Relaxed crystal structures

MgPt2Si (P63/mmc), relaxed in r2SCAN:
{"group": "P6_3/mmc", "cell": {"a": 4.078, "c": 8.82}, "sites": [["Mg", "2c", "1/3", "2/3", 0.25], ["Pt", "4f", "1/3", "2/3", 0.5888], ["Si", "2a", 0, 0, 0]]}

MgPt2In (Fm-3m), relaxed in r2SCAN:
{"group": "Fm-3m", "cell": {"a": 6.435}, "sites": [["Mg", "4a", 0, 0, 0], ["In", "4b", 0.5, 0.5, 0.5], ["Pt", "8c", 0.25, 0.25, 0.25]]}

Pt2ZnGa (P4/mmm), relaxed in r2SCAN:
{"group": "P4/mmm", "cell": {"a": 2.836, "c": 7.181}, "sites": [["Ga", "1a", 0, 0, 0], ["Zn", "1b", 0, 0, 0.5], ["Pt", "2h", 0.5, 0.5, 0.2435]]}

Pt2PbSn (P-6m2), relaxed in PBEsol:
{"group": "P-6m2", "cell": {"a": 4.201, "c": 5.474}, "sites": [["Pt", "2g", 0, 0, 0.2447], ["Sn", "1c", "1/3", "2/3", 0], ["Pb", "1f", "2/3", "1/3", 0.5]]}

Pt2PbSn (P-6m2), relaxed in r2SCAN:
{"group": "P-6m2", "cell": {"a": 4.219, "c": 5.516}, "sites": [["Pt", "2g", 0, 0, 0.2442], ["Sn", "1c", "1/3", "2/3", 0], ["Pb", "1f", "2/3", "1/3", 0.5]]}

Pt2SnSb (P-6m2), relaxed in PBEsol:
{"group": "P-6m2", "cell": {"a": 4.144, "c": 5.449}, "sites": [["Pt", "2g", 0, 0, 0.2502], ["Sn", "1c", "1/3", "2/3", 0], ["Sb", "1f", "2/3", "1/3", 0.5]]}

Pt2InSn (P-6m2), relaxed in PBEsol:
{"group": "P-6m2", "cell": {"a": 4.104, "c": 5.479}, "sites": [["Pt", "2g", 0, 0, 0.2492], ["Sn", "1c", "1/3", "2/3", 0], ["In", "1f", "2/3", "1/3", 0.5]]}

Pt2SnBi (P-6m2), relaxed in PBEsol:
{"group": "P-6m2", "cell": {"a": 4.237, "c": 5.477}, "sites": [["Pt", "2g", 0, 0, 0.2451], ["Sn", "1c", "1/3", "2/3", 0], ["Bi", "1f", "2/3", "1/3", 0.5]]}

Pt2InSn (Pmmn), relaxed in r2SCAN:
{"group": "Pmmn", "origin": 2, "cell": {"a": 4.155, "b": 5.517, "c": 7.08}, "sites": [["In", "2a", 0.25, 0.25, 0.0823], ["Sn", "2b", 0.25, 0.75, 0.4094], ["Pt", "4e", 0.25, -0.0013, 0.7427]]}

Pt2InSb (Pmmn), relaxed in r2SCAN:
{"group": "Pmmn", "origin": 2, "cell": {"a": 4.18, "b": 5.485, "c": 7.131}, "sites": [["In", "2a", 0.25, 0.25, 0.0795], ["Sb", "2b", 0.25, 0.75, 0.4067], ["Pt", "4e", 0.25, -0.0022, 0.7404]]}
